Relaxed point defects in SiZn2AlPSe4 (I-4)

Each is one defect in a periodic cell, named by the atoms that it adds and removes. Nearby atoms may have rearranged, and its site needn't be the most stable one. Unless it was free, the lattice is the bulk crystal's, which may come from another functional.

Al in place of one Se atom (Al17P16Se63Si16Zn32, charge -1), loosely relaxed in r2SCAN:
144
Lattice="10.8384 0 0 0 10.8384 0 2.7096 2.7096 27.6397" pbc="T T T"
Si 0.004 0.011 0.002
Si 5.422 0.01 0.002
Zn 2.714 2.722 0.001
Zn 8.133 2.722 0.003
Si 0.002 5.429 0.003
Si 5.422 5.428 0.002
Zn 2.714 8.14 0.002
Zn 8.133 8.141 0.001
P 1.273 1.384 1.293
P 6.689 1.383 1.294
P 4.158 4.059 1.295
P 9.577 4.061 1.296
P 1.271 6.802 1.294
P 6.691 6.8 1.291
P 4.157 9.482 1.293
P 9.576 9.481 1.293
Si 5.429 2.727 2.601
Si 10.848 2.727 2.597
Zn 2.719 5.434 2.56
Zn 8.141 5.438 2.559
Si 5.43 8.146 2.59
Si 10.847 8.148 2.595
Zn 2.722 10.858 2.559
Zn 8.14 10.857 2.558
Se 4.031 1.561 4.003
Se 9.438 1.574 3.996
Se 1.415 3.887 3.999
Se 6.838 3.893 3.995
Se 4.024 6.994 3.989
Se 9.439 6.993 3.994
Se 1.415 9.312 3.992
Se 6.845 9.296 3.988
Zn 5.454 5.476 5.311
Zn 10.85 5.452 5.316
Zn 5.455 10.852 5.315
Zn 10.849 10.868 5.314
Se 1.435 1.434 6.737
Se 6.914 1.436 6.688
Se 4.022 4.06 6.687
Se 9.415 4.056 6.732
Se 1.452 6.89 6.692
Se 6.881 6.878 6.746
Se 4.027 9.439 6.72
Se 9.439 9.465 6.748
Al 5.469 2.756 8.121
Al 2.749 5.481 8.147
Al 10.869 2.782 8.187
Al 8.163 5.473 8.213
Al 5.456 8.176 8.206
Al 10.883 8.168 8.186
Al 2.773 10.88 8.176
Al 8.162 10.887 8.201
Se 4.217 1.324 9.544
Se 9.568 1.349 9.645
Se 1.312 4.245 9.568
Se 6.715 4.184 9.608
Se 4.161 6.732 9.624
Se 1.353 9.59 9.63
Se 9.598 6.755 9.651
Se 6.749 9.615 9.655
Zn 2.448 2.469 10.871
Zn 8.092 2.762 11.08
Zn 2.744 8.138 11.091
Zn 8.225 8.232 11.07
Se 4.08 3.928 12.344
Se 6.594 1.33 12.404
Se 9.575 4.094 12.445
Se 6.703 6.783 12.372
Se 12.009 6.791 12.426
Al 12.008 11.911 12.354
Se 4.27 9.446 12.455
Se 9.773 9.658 12.491
Si 10.703 2.564 13.808
Si 5.326 2.67 13.793
Zn 2.654 5.313 13.775
Zn 8.092 5.395 13.812
Si 5.446 8.07 13.801
Zn 2.598 10.681 13.809
Si 10.882 8.138 13.906
Zn 8.076 10.869 13.89
Se 12.148 3.817 15.195
Se 6.713 3.876 15.196
Se 4.038 6.859 15.168
Se 9.433 6.935 15.227
Se 6.787 9.264 15.249
Se 4.003 12.286 15.215
Se 9.306 1.515 15.384
Se 12.226 9.186 15.415
Zn 10.839 5.374 16.515
Zn 5.4 10.822 16.549
Zn 5.378 5.383 16.572
Zn 10.778 10.808 16.554
Se 3.959 3.971 18.012
Se 9.394 4.006 18.011
Se 6.814 6.804 18.004
Se 12.235 6.779 18.023
Se 3.978 9.404 18.005
Se 9.379 9.391 18.039
Se 6.815 12.228 18.025
Se 12.227 12.223 18.006
Al 10.816 2.694 19.445
Al 5.397 8.108 19.448
Al 2.685 10.82 19.44
Al 5.392 2.687 19.457
Al 2.688 5.386 19.461
Al 8.105 5.404 19.451
Al 10.819 8.096 19.458
Al 8.104 10.818 19.462
Se 6.687 4.127 20.911
Se 12.105 4.119 20.92
Se 4.112 6.674 20.911
Se 9.522 6.671 20.921
Se 6.681 9.543 20.917
Se 12.112 9.543 20.907
Se 4.104 12.088 20.913
Se 9.529 12.099 20.913
Zn 2.7 2.696 22.31
Zn 8.121 2.706 22.307
Zn 2.704 8.123 22.305
Zn 8.116 8.122 22.31
Se 4.243 4.102 23.644
Se 9.665 4.105 23.645
Se 6.577 6.728 23.648
Se 12 6.731 23.645
Se 4.246 9.523 23.644
Se 9.663 9.523 23.643
Se 6.579 12.15 23.646
Se 11.995 12.146 23.648
Si 5.415 2.711 25.048
Si 10.835 2.711 25.049
Si 5.415 8.13 25.048
Si 10.835 8.13 25.047
Zn 2.706 5.42 25.077
Zn 8.125 5.42 25.076
Zn 2.706 10.838 25.075
Zn 8.124 10.839 25.076
P 6.756 3.983 26.35
P 9.496 6.863 26.35
P 4.076 12.282 26.35
P 9.495 12.283 26.35
P 12.175 3.983 26.351
P 4.076 6.865 26.351
P 6.755 9.401 26.35
P 12.175 9.402 26.35

Al in place of one Se atom (Al17P16Se63Si16Zn32, charge +2, atomic moments summing to 0.4 μB), relaxed in r2SCAN:
144
Lattice="10.8384 0 0 0 10.8384 0 2.7096 2.7096 27.6397" pbc="T T T"
Si 0.02 5.352 0.016
Zn 8.184 2.685 0.066
P 1.273 1.271 1.253
P 6.66 1.351 1.316
P 4.12 4.031 1.285
P 1.262 6.746 1.333
P 6.705 6.75 1.324
P 4.178 9.428 1.285
P 9.565 9.431 1.293
P 9.693 3.973 1.402
Zn 8.168 5.352 2.544
Zn 2.88 5.577 2.509
Zn 2.663 10.725 2.49
Zn 8.135 10.821 2.538
Si 5.422 2.75 2.563
Si 5.457 8.133 2.595
Si 10.837 8.114 2.599
Si 10.98 2.565 2.686
Se 9.398 1.524 4.012
Se 3.9 1.588 3.955
Se 6.807 3.846 4.016
Se 9.455 6.92 4.002
Se 1.399 9.26 4.024
Se 6.817 9.33 4.017
Se 4.033 7.026 4.052
Al 1.978 3.162 4.654
Zn 10.736 10.765 5.242
Zn 5.455 5.457 5.28
Zn 5.426 10.848 5.37
Zn 10.82 5.624 5.515
Se 1.331 1.489 6.614
Se 6.835 1.464 6.704
Se 3.935 4.07 6.684
Se 9.395 4.066 6.68
Se 6.82 6.874 6.73
Se 3.963 9.465 6.713
Se 1.476 6.959 6.79
Se 9.373 9.437 6.752
Al 5.41 2.74 8.17
Al 10.772 2.802 8.193
Al 2.686 5.482 8.232
Al 8.111 5.49 8.19
Al 5.401 8.167 8.204
Al 10.812 8.213 8.241
Al 2.74 10.907 8.157
Al 8.098 10.875 8.19
Se 9.531 1.33 9.604
Se 4.098 1.355 9.605
Se 1.273 4.167 9.623
Se 6.692 4.182 9.595
Se 9.541 6.735 9.643
Se 6.684 9.605 9.634
Se 1.285 9.687 9.61
Se 4.118 6.739 9.653
Zn 2.681 2.747 11.121
Zn 8.103 2.75 11.083
Zn 2.683 8.199 11.076
Zn 8.101 8.162 11.087
Se 6.587 1.366 12.386
Se 11.998 1.357 12.397
Se 4.222 4.113 12.402
Se 9.632 4.11 12.4
Se 6.586 6.782 12.396
Se 12.015 6.799 12.383
Se 4.219 9.535 12.405
Se 9.63 9.531 12.399
Si 5.406 2.732 13.824
Si 10.818 2.734 13.823
Zn 8.107 5.45 13.816
Zn 2.691 5.452 13.813
Si 5.405 8.154 13.824
Si 10.822 8.157 13.817
Zn 2.689 10.868 13.818
Zn 8.106 10.871 13.815
Se 4.03 1.544 15.219
Se 9.446 1.545 15.221
Se 6.778 3.922 15.219
Se 12.196 3.923 15.212
Se 4.029 6.964 15.218
Se 9.453 6.962 15.214
Se 6.781 9.34 15.219
Se 12.197 9.341 15.216
Zn 5.399 5.438 16.587
Zn 10.826 5.441 16.587
Zn 5.405 10.858 16.587
Zn 10.82 10.857 16.586
Se 3.985 3.998 17.986
Se 9.409 4.003 17.985
Se 6.851 6.836 17.987
Se 12.274 6.835 17.99
Se 3.991 9.42 17.989
Se 9.407 9.418 17.987
Se 6.853 12.253 17.991
Se 12.271 12.253 17.988
Al 5.418 2.706 19.437
Al 10.838 2.706 19.436
Al 2.711 5.411 19.439
Al 8.126 5.413 19.436
Al 5.42 8.124 19.441
Al 10.839 8.126 19.437
Al 2.708 10.83 19.438
Al 8.128 10.829 19.44
Se 6.701 4.144 20.892
Se 12.122 4.142 20.893
Se 4.143 6.673 20.893
Se 9.562 6.675 20.887
Se 6.708 9.558 20.899
Se 12.12 9.563 20.896
Se 4.14 12.094 20.888
Se 9.562 12.094 20.889
Zn 2.704 2.686 22.264
Zn 8.126 2.69 22.258
Zn 2.702 8.104 22.263
Zn 8.14 8.11 22.27
Se 4.246 4.072 23.64
Se 9.668 4.074 23.637
Se 6.615 6.707 23.642
Se 12.011 6.703 23.639
Se 4.255 9.482 23.631
Se 6.599 12.126 23.628
Se 12.019 12.119 23.64
Se 9.684 9.485 23.658
Si 5.42 2.672 25.025
Si 10.841 2.679 25.028
Si 5.428 8.093 25.029
Zn 2.707 5.385 25.066
Zn 8.155 5.399 25.077
Si 10.852 8.088 25.054
Zn 2.708 10.775 25.063
Zn 8.138 10.818 25.058
P 6.764 3.948 26.334
P 4.093 6.821 26.347
P 6.766 9.374 26.339
P 4.086 12.219 26.334
P 12.169 3.948 26.354
P 9.532 6.818 26.398
P 12.19 9.345 26.38
P 9.507 12.253 26.351
Zn 5.405 5.36 27.62
Si 8.139 8.124 27.628
Zn 5.426 10.794 27.637
Zn 10.835 10.798 27.634
Si 8.128 13.527 27.618
Si 13.537 13.483 27.596

Al in place of one P atom (Al17P15Se64Si16Zn32, charge -2), relaxed in r2SCAN:
144
Lattice="10.8384 0 0 0 10.8384 0 2.7096 2.7096 27.6397" pbc="T T T"
Zn 8.162 2.695 0.001
Si 5.445 5.424 0.01
Si 10.837 5.395 0.021
Zn 2.699 8.146 0.003
Si 5.411 10.834 0.011
Al 1.383 1.396 1.288
P 6.694 1.365 1.298
P 4.183 4.065 1.278
P 9.551 4.066 1.329
P 1.26 6.785 1.303
P 6.721 6.793 1.277
P 9.557 9.434 1.28
P 4.166 9.451 1.318
Zn 8.135 5.441 2.543
Si 5.424 2.709 2.596
Zn 2.685 5.377 2.556
Si 5.452 8.122 2.56
Si 10.821 8.124 2.602
Zn 2.719 10.795 2.596
Zn 8.18 10.853 2.56
Si 10.844 2.726 2.65
Se 6.844 3.884 3.999
Se 4.024 6.971 3.971
Se 9.397 6.985 4.023
Se 6.847 9.281 3.993
Se 4.053 1.578 4.053
Se 9.348 1.568 4.097
Se 1.388 3.95 4.102
Se 1.394 9.194 4.071
Zn 5.419 5.425 5.245
Zn 10.814 10.831 5.202
Zn 5.464 10.856 5.248
Zn 10.845 5.494 5.305
Se 1.404 1.39 6.741
Se 4.018 9.455 6.747
Se 6.85 1.413 6.783
Se 4.004 4.028 6.762
Se 9.423 4.045 6.77
Se 6.832 6.824 6.76
Se 1.428 6.862 6.806
Se 9.423 9.438 6.781
Al 5.418 2.717 8.194
Al 10.841 2.711 8.176
Al 2.713 5.424 8.204
Al 8.124 5.428 8.205
Al 5.418 8.14 8.186
Al 10.831 8.148 8.224
Al 2.707 10.846 8.18
Al 8.134 10.841 8.208
Se 4.133 1.272 9.651
Se 9.567 1.276 9.659
Se 1.283 4.148 9.654
Se 6.696 4.16 9.666
Se 4.145 6.696 9.66
Se 9.549 6.69 9.678
Se 1.292 9.592 9.671
Se 6.696 9.574 9.665
Zn 2.704 2.704 11.017
Zn 8.133 2.715 11.011
Zn 2.715 8.136 11.016
Zn 8.116 8.13 11.029
Se 12.035 1.347 12.419
Se 6.622 1.352 12.411
Se 4.217 4.067 12.416
Se 9.643 4.072 12.416
Se 6.611 6.764 12.422
Se 12.041 6.771 12.413
Se 4.225 9.493 12.418
Se 9.637 9.49 12.419
Si 5.42 2.708 13.82
Si 10.838 2.71 13.825
Zn 2.711 5.42 13.816
Zn 8.131 5.418 13.814
Si 5.418 8.13 13.826
Si 10.839 8.128 13.821
Zn 2.711 10.838 13.815
Zn 8.13 10.842 13.817
Se 4.047 1.519 15.228
Se 9.467 1.52 15.234
Se 6.789 3.902 15.228
Se 12.209 3.902 15.231
Se 4.047 6.938 15.233
Se 9.465 6.938 15.228
Se 6.791 9.32 15.231
Se 12.21 9.319 15.229
Zn 5.423 5.423 16.592
Zn 10.837 5.421 16.591
Zn 5.416 10.838 16.59
Zn 10.843 10.84 16.593
Se 3.98 4.001 17.971
Se 9.409 4.004 17.992
Se 6.853 6.835 17.989
Se 12.263 6.833 17.988
Se 3.988 9.423 17.993
Se 9.404 9.418 17.977
Se 6.844 12.251 17.984
Se 12.27 12.252 17.994
Al 5.405 2.708 19.437
Al 2.707 5.41 19.439
Al 10.827 8.125 19.445
Al 8.126 10.832 19.437
Al 10.837 2.706 19.454
Al 8.122 5.413 19.452
Al 5.417 8.122 19.451
Al 2.703 10.832 19.456
Se 6.695 4.133 20.875
Se 12.145 4.125 20.884
Se 4.119 6.687 20.876
Se 9.53 6.703 20.887
Se 6.722 9.548 20.878
Se 12.121 9.545 20.884
Se 4.111 12.129 20.882
Se 9.532 12.112 20.876
Zn 8.102 2.697 22.334
Zn 2.698 8.109 22.343
Zn 2.71 2.708 22.39
Zn 8.119 8.124 22.373
Se 4.254 9.544 23.537
Se 4.265 4.105 23.648
Se 9.66 4.103 23.555
Se 6.568 6.736 23.635
Se 12.014 6.705 23.638
Se 9.679 9.515 23.639
Se 6.578 12.135 23.618
Se 11.97 12.141 23.603
Si 10.795 2.719 25.014
Si 5.385 8.159 25.038
Zn 2.713 10.81 25.013
Si 5.415 2.685 25.067
Zn 2.715 5.388 25.138
Zn 8.138 5.405 25.052
Si 10.848 8.107 25.054
Zn 8.114 10.831 25.083
P 12.144 3.925 26.312
P 6.786 3.973 26.317
P 9.504 6.841 26.34
P 4.103 6.869 26.341
P 12.2 9.383 26.322
P 4.055 12.222 26.291
P 9.485 12.273 26.335
P 6.756 9.396 26.352
Zn 5.486 5.479 27.599
Zn 10.856 10.827 27.616
Si 2.711 13.523 27.622

Al in place of one P atom (Al17P15Se64Si16Zn32, charge -1, atomic moments summing to 0.4 μB), relaxed in r2SCAN:
144
Lattice="10.8384 0 0 0 10.8384 0 2.7096 2.7096 27.6397" pbc="T T T"
Zn 8.157 2.699 0.001
Si 5.434 5.419 0.013
Si 10.828 5.398 0.027
Zn 2.69 8.137 -0.001
Si 5.438 10.823 -0.001
Al 1.31 1.368 1.31
P 6.698 1.367 1.299
P 4.188 4.071 1.328
P 9.527 4.089 1.33
P 1.26 6.786 1.3
P 6.7 6.793 1.285
P 4.188 9.438 1.285
P 9.542 9.437 1.261
Si 5.454 2.715 2.62
Zn 2.686 5.412 2.583
Zn 8.134 5.474 2.562
Si 5.447 8.126 2.581
Si 10.835 8.153 2.58
Zn 2.869 10.869 2.553
Zn 8.178 10.853 2.559
Si 10.814 2.782 2.667
Se 6.855 3.908 4.013
Se 4.023 6.986 3.992
Se 9.427 7.026 4.013
Se 1.418 9.314 3.972
Se 6.841 9.296 3.995
Se 4.072 1.583 4.068
Se 9.366 1.577 4.076
Se 1.386 3.962 4.099
Zn 10.827 10.852 5.247
Zn 5.418 5.438 5.292
Zn 10.84 5.507 5.321
Zn 5.465 10.848 5.309
Se 1.416 1.409 6.741
Se 6.861 1.425 6.782
Se 3.999 4.033 6.763
Se 9.425 4.054 6.763
Se 6.844 6.842 6.758
Se 1.432 6.882 6.784
Se 9.427 9.447 6.763
Se 4.01 9.45 6.753
Al 5.421 2.726 8.203
Al 10.843 2.725 8.184
Al 2.713 5.443 8.203
Al 8.127 5.436 8.209
Al 5.423 8.146 8.198
Al 10.837 8.16 8.222
Al 8.145 10.849 8.211
Al 2.709 10.854 8.191
Se 1.289 4.16 9.648
Se 4.133 1.284 9.652
Se 9.566 1.291 9.658
Se 6.704 4.162 9.665
Se 4.141 6.708 9.66
Se 9.552 6.705 9.666
Se 1.296 9.594 9.67
Se 6.707 9.581 9.66
Zn 2.701 2.713 11.034
Zn 8.13 2.717 11.038
Zn 2.712 8.14 11.042
Zn 8.118 8.133 11.044
Se 6.615 1.347 12.412
Se 12.03 1.346 12.415
Se 4.221 4.074 12.413
Se 9.647 4.078 12.417
Se 6.609 6.762 12.417
Se 12.035 6.768 12.413
Se 4.229 9.498 12.42
Se 9.641 9.495 12.417
Si 5.418 2.71 13.82
Si 10.838 2.71 13.825
Zn 2.709 5.42 13.815
Zn 8.129 5.419 13.814
Si 5.419 8.13 13.827
Si 10.837 8.129 13.823
Zn 2.707 10.84 13.814
Zn 8.128 10.843 13.817
Se 4.043 1.521 15.227
Se 9.464 1.522 15.234
Se 6.791 3.899 15.228
Se 12.209 3.901 15.232
Se 4.044 6.939 15.231
Se 9.462 6.94 15.229
Se 6.792 9.319 15.232
Se 12.211 9.318 15.229
Zn 5.415 5.414 16.582
Zn 10.83 5.417 16.583
Zn 5.408 10.832 16.58
Zn 10.834 10.834 16.583
Se 3.978 3.993 17.976
Se 9.404 3.998 17.993
Se 6.846 6.827 17.989
Se 12.26 6.828 17.99
Se 3.983 9.417 17.995
Se 9.403 9.412 17.985
Se 6.84 12.241 17.987
Se 12.263 12.242 17.996
Al 5.405 2.701 19.434
Al 10.83 2.699 19.447
Al 2.704 5.406 19.434
Al 8.119 5.408 19.445
Al 5.411 8.116 19.444
Al 10.829 8.12 19.446
Al 8.123 10.826 19.438
Al 2.7 10.825 19.452
Se 6.691 4.131 20.88
Se 12.124 4.137 20.881
Se 4.123 6.674 20.881
Se 9.538 6.686 20.888
Se 12.125 9.539 20.896
Se 6.704 9.551 20.883
Se 4.123 12.106 20.884
Se 9.531 12.105 20.885
Zn 2.7 2.7 22.321
Zn 8.093 2.688 22.315
Zn 2.7 8.089 22.325
Zn 8.116 8.116 22.324
Se 4.251 4.086 23.634
Se 9.649 4.091 23.565
Se 6.582 6.713 23.635
Se 12.002 6.701 23.64
Se 4.259 9.475 23.602
Se 9.663 9.501 23.641
Se 6.573 12.118 23.621
Se 11.984 12.135 23.593
Si 5.401 2.667 25.046
Si 10.798 2.7 24.995
Zn 8.143 5.398 25.047
Zn 2.699 10.787 25.009
Zn 2.703 5.381 25.101
Si 5.402 8.094 25.062
Si 10.835 8.1 25.052
Zn 8.108 10.815 25.083
P 6.79 3.939 26.307
P 12.127 3.934 26.295
P 9.493 6.836 26.349
P 12.188 9.37 26.327
P 4.047 12.204 26.278
P 9.494 12.26 26.324
P 4.087 6.81 26.387
P 6.742 9.377 26.358
Zn 5.581 5.445 27.615
Zn 10.842 10.812 27.615
Si 13.512 13.503 27.566

Al in place of one Zn atom (Al17P16Se64Si16Zn31, charge +1), loosely relaxed in r2SCAN:
144
Lattice="10.8384 0 0 0 10.8384 0 2.7096 2.7096 27.6397" pbc="T T T"
Si 5.417 0.001 0.005
Si 10.837 0 0.005
Zn 2.708 2.712 0.001
Zn 8.127 2.713 0.001
Si 0 5.419 0.005
Si 5.418 5.42 0.006
Zn 2.709 8.131 0
Zn 8.128 8.132 0.001
P 1.267 1.372 1.297
P 6.686 1.372 1.296
P 4.151 4.049 1.297
P 9.571 4.049 1.297
P 1.267 6.791 1.296
P 6.686 6.792 1.297
P 4.151 9.468 1.297
P 9.571 9.468 1.298
Si 5.42 2.712 2.601
Si 10.839 2.712 2.601
Zn 2.712 5.423 2.563
Zn 8.131 5.423 2.564
Si 5.42 8.131 2.602
Si 10.839 8.13 2.601
Zn 2.712 10.842 2.563
Zn 8.131 10.843 2.563
Se 4.013 1.554 4.008
Se 9.433 1.554 4.009
Se 1.411 3.868 4.007
Se 6.83 3.869 4.007
Se 4.012 6.974 4.008
Se 9.431 6.975 4.008
Se 1.41 9.288 4.007
Se 6.83 9.289 4.007
Zn 5.425 5.424 5.307
Zn 10.844 5.424 5.305
Zn 5.425 10.843 5.307
Zn 10.844 10.843 5.308
Se 1.431 1.414 6.747
Se 6.85 1.415 6.746
Se 3.995 4.011 6.748
Se 9.414 4.01 6.744
Se 1.431 6.831 6.746
Se 3.994 9.427 6.743
Se 9.412 9.427 6.744
Se 6.849 6.83 6.751
Al 5.42 2.709 8.189
Al 10.838 2.71 8.186
Al 2.709 5.419 8.193
Al 8.132 5.416 8.194
Al 5.417 8.128 8.188
Al 10.838 8.128 8.185
Al 2.71 10.835 8.188
Al 8.129 10.837 8.188
Se 4.142 1.261 9.645
Se 9.563 1.26 9.644
Se 1.277 4.152 9.649
Se 9.564 6.683 9.649
Se 1.276 9.574 9.645
Se 6.697 9.575 9.646
Se 6.702 4.15 9.651
Se 4.137 6.686 9.651
Zn 2.719 2.713 10.998
Zn 8.137 2.701 11.002
Zn 2.707 8.137 11.002
Zn 8.125 8.126 10.998
Se 6.631 1.347 12.418
Se 12.042 1.34 12.411
Se 4.228 4.067 12.405
Se 9.636 4.055 12.439
Se 6.614 6.771 12.404
Se 12.045 6.78 12.438
Se 4.211 9.49 12.421
Se 9.638 9.493 12.415
Si 5.428 2.714 13.817
Si 10.872 2.715 13.814
Zn 2.732 5.408 13.815
Zn 8.108 5.422 13.811
Si 5.411 8.12 13.818
Si 10.81 8.118 13.815
Zn 8.094 10.796 13.808
Zn 2.746 10.875 13.81
Se 4.058 1.531 15.242
Se 6.797 3.896 15.235
Se 12.216 3.898 15.241
Se 4.04 6.938 15.235
Se 9.461 6.935 15.236
Se 6.78 9.305 15.242
Se 12.199 9.349 15.265
Se 9.48 12.325 15.262
Zn 5.422 5.42 16.582
Zn 10.838 5.416 16.59
Zn 5.418 10.837 16.586
Al 10.839 10.837 16.585
Se 3.986 4 17.987
Se 9.393 3.996 17.978
Se 6.853 6.836 17.991
Se 12.282 6.836 17.981
Se 3.987 9.407 17.983
Se 9.427 9.454 17.959
Se 12.246 12.222 17.961
Se 6.848 12.267 17.985
Al 5.413 2.716 19.447
Al 2.713 5.413 19.443
Al 8.126 5.42 19.443
Al 5.421 8.121 19.446
Al 10.865 8.103 19.449
Al 10.807 2.734 19.452
Al 2.732 10.802 19.451
Al 8.102 10.87 19.452
Se 6.714 4.14 20.887
Se 12.128 4.132 20.88
Se 4.12 6.697 20.887
Se 9.545 6.705 20.879
Se 6.718 9.558 20.881
Se 12.125 9.557 20.883
Se 4.115 12.114 20.879
Se 9.547 12.115 20.883
Zn 2.701 2.7 22.334
Zn 8.119 2.707 22.335
Zn 2.706 8.119 22.334
Zn 8.127 8.126 22.335
Se 4.248 4.104 23.627
Se 9.671 4.106 23.627
Se 6.58 6.728 23.63
Se 11.996 6.726 23.629
Se 4.252 9.526 23.626
Se 9.67 9.524 23.632
Se 6.576 12.144 23.629
Se 11.996 12.145 23.633
Si 5.414 2.708 25.045
Si 10.834 2.709 25.048
Si 5.416 8.129 25.046
Si 10.836 8.127 25.049
Zn 2.704 5.415 25.075
Zn 8.124 5.415 25.075
Zn 2.707 10.834 25.075
Zn 8.123 10.836 25.075
P 6.755 3.977 26.345
P 12.175 3.977 26.347
P 4.075 6.858 26.342
P 9.493 6.858 26.344
P 6.757 9.396 26.346
P 12.177 9.396 26.347
P 4.075 12.278 26.344
P 9.493 12.278 26.345

Si in place of one Se atom (Al16P16Se63Si17Zn32, charge -2), relaxed in r2SCAN:
144
Lattice="10.8384 0 0 0 10.8384 0 2.7096 2.7096 27.6397" pbc="T T T"
Si 0.014 0.002 0.007
Si 5.418 0.009 0.008
Zn 2.692 2.704 0.049
Zn 8.147 2.727 0.003
Si 5.425 5.404 0.009
Si 10.828 5.412 0.037
Zn 2.705 8.116 0.022
P 1.221 1.381 1.306
P 6.69 1.378 1.284
P 9.588 4.024 1.303
P 4.142 4.078 1.298
P 1.278 6.776 1.311
P 6.694 6.786 1.285
P 4.155 9.476 1.296
P 9.573 9.465 1.277
Zn 8.173 5.43 2.544
Zn 2.676 10.856 2.541
Si 5.414 2.727 2.582
Si 5.428 8.128 2.595
Si 10.829 8.12 2.592
Zn 8.154 10.856 2.56
Si 10.965 2.815 2.739
Zn 2.566 5.262 2.693
Se 4.023 1.546 3.999
Se 9.391 1.554 3.992
Se 6.829 3.879 3.991
Se 4.006 6.997 3.965
Se 9.432 6.99 4.004
Se 1.394 9.296 4
Se 6.865 9.267 3.987
Si 1.629 3.699 4.181
Zn 10.974 5.264 5.067
Zn 5.389 5.431 5.242
Zn 5.444 10.833 5.249
Zn 10.804 10.879 5.247
Se 3.992 9.441 6.746
Se 1.41 1.395 6.764
Se 6.833 1.419 6.757
Se 4.001 4.023 6.759
Se 9.4 4.044 6.765
Se 1.372 6.835 6.756
Se 6.822 6.818 6.752
Se 9.42 9.443 6.762
Al 5.414 2.725 8.193
Al 10.809 2.729 8.16
Al 2.677 5.447 8.159
Al 8.122 5.412 8.196
Al 5.405 8.132 8.172
Al 10.839 8.128 8.196
Al 2.694 10.834 8.197
Al 8.123 10.848 8.183
Se 1.269 4.161 9.638
Se 4.133 6.684 9.64
Se 6.682 9.582 9.642
Se 4.13 1.274 9.655
Se 9.554 1.268 9.651
Se 6.682 4.166 9.677
Se 9.539 6.696 9.666
Se 1.273 9.576 9.678
Zn 2.695 2.726 10.986
Zn 8.127 2.717 10.991
Zn 2.711 8.124 10.994
Zn 8.112 8.144 10.993
Se 6.62 1.354 12.413
Se 12.038 1.357 12.414
Se 4.212 4.067 12.419
Se 9.638 4.068 12.417
Se 6.617 6.777 12.417
Se 12.039 6.769 12.416
Se 4.217 9.485 12.417
Se 9.63 9.488 12.42
Si 5.416 2.707 13.816
Si 10.838 2.711 13.821
Zn 2.707 5.419 13.814
Zn 8.127 5.418 13.807
Si 5.416 8.13 13.823
Si 10.835 8.127 13.817
Zn 2.705 10.837 13.806
Zn 8.126 10.843 13.814
Se 4.042 1.517 15.231
Se 9.466 1.52 15.236
Se 6.789 3.898 15.229
Se 12.209 3.9 15.238
Se 4.045 6.937 15.238
Se 9.461 6.938 15.232
Se 6.789 9.321 15.236
Se 12.207 9.318 15.231
Zn 5.422 5.418 16.58
Zn 10.838 5.424 16.581
Zn 5.42 10.844 16.58
Zn 10.841 10.839 16.581
Se 3.993 4.003 17.996
Se 9.412 4.005 17.997
Se 6.853 6.831 17.994
Se 12.268 6.834 17.998
Se 3.993 9.426 17.994
Se 9.414 9.424 17.998
Se 6.851 12.253 17.998
Se 12.27 12.251 17.998
Al 2.711 5.417 19.448
Al 5.423 8.128 19.446
Al 5.421 2.709 19.453
Al 10.84 2.709 19.451
Al 8.131 5.417 19.451
Al 10.84 8.128 19.455
Al 2.713 10.836 19.452
Al 8.131 10.836 19.451
Se 6.718 4.135 20.893
Se 12.138 4.135 20.892
Se 4.132 6.696 20.884
Se 9.54 6.702 20.895
Se 6.717 9.553 20.891
Se 12.14 9.553 20.893
Se 4.123 12.121 20.894
Se 9.546 12.117 20.89
Zn 8.13 2.703 22.347
Zn 2.721 8.119 22.342
Zn 2.708 2.707 22.356
Zn 8.125 8.127 22.357
Se 4.261 4.104 23.63
Se 9.675 4.105 23.624
Se 6.574 6.73 23.631
Se 12.009 6.728 23.616
Se 4.263 9.52 23.626
Se 9.681 9.525 23.627
Se 11.999 12.146 23.631
Se 6.581 12.152 23.629
Si 5.42 2.709 25.063
Si 10.834 2.709 25.056
Zn 2.708 5.416 25.083
Zn 8.123 5.417 25.078
Si 5.412 8.123 25.068
Si 10.847 8.121 25.051
Zn 2.714 10.828 25.079
Zn 8.126 10.83 25.076
P 12.178 3.97 26.338
P 9.501 6.857 26.328
P 6.765 9.394 26.345
P 12.186 9.392 26.338
P 4.081 12.267 26.339
P 9.492 12.276 26.344
P 6.753 3.99 26.352
P 4.071 6.854 26.355
Zn 10.843 10.831 27.637
